Relaxed structures from a DFT study of gaseous Pt(MeCp); name: (methylcyclopentadienyl)platinum

They can include metastable forms and fragments. An ion may have rearranged or come apart. Learned potentials proposed many of the starting structures.

The neutral form of Pt(MeCp) (6 C, 7 H and 1 Pt atoms, doublet), relaxed in ωB97X-D3(BJ):
14
pbc="F F F"
Pt 0.617 1.378 -1.979
C -1.236 -0.086 0.299
C 0.076 -0.553 0.112
C 0.531 -1.977 0.075
C 0.954 0.605 -0.085
C 0.108 1.791 -0.012
C -1.25 1.31 0.224
H -2.113 -0.726 0.42
H 0.907 -2.24 -0.928
H 1.36 -2.145 0.782
H -0.287 -2.667 0.327
H 2.017 0.577 0.169
H 0.446 2.784 0.299
H -2.132 1.95 0.298

The cation of Pt(MeCp) (6 C, 7 H and 1 Pt atoms, charge +1, singlet), relaxed in ωB97X-D3(BJ):
14
pbc="F F F"
Pt 0.736 -1.823 0.167
C 0.223 0.762 1.026
C 0.251 0.204 -0.377
C 1.008 0.836 -1.495
C -0.857 -0.72 -0.513
C -1.126 -1.096 0.852
C -0.6 -0.011 1.759
H 0.828 1.607 1.357
H 2.057 1.012 -1.215
H 0.556 1.824 -1.697
H 0.962 0.24 -2.417
H -1.343 -1.064 -1.428
H -1.873 -1.834 1.157
H -0.822 0.062 2.824

The anion of Pt(MeCp) (6 C, 7 H and 1 Pt atoms, charge -1, singlet), relaxed in ωB97X-D3(BJ):
14
pbc="F F F"
Pt 1.401 0.815 -2.114
C -1.248 -0.108 0.372
C 0.017 -0.513 0.044
C 0.519 -1.928 -0.041
C 0.862 0.691 -0.189
C -0.046 1.83 0.111
C -1.29 1.352 0.41
H -2.1 -0.771 0.56
H 0.84 -2.17 -1.065
H 1.396 -2.075 0.615
H -0.261 -2.646 0.267
H 1.838 0.693 0.341
H 0.256 2.879 0.072
H -2.183 1.951 0.617
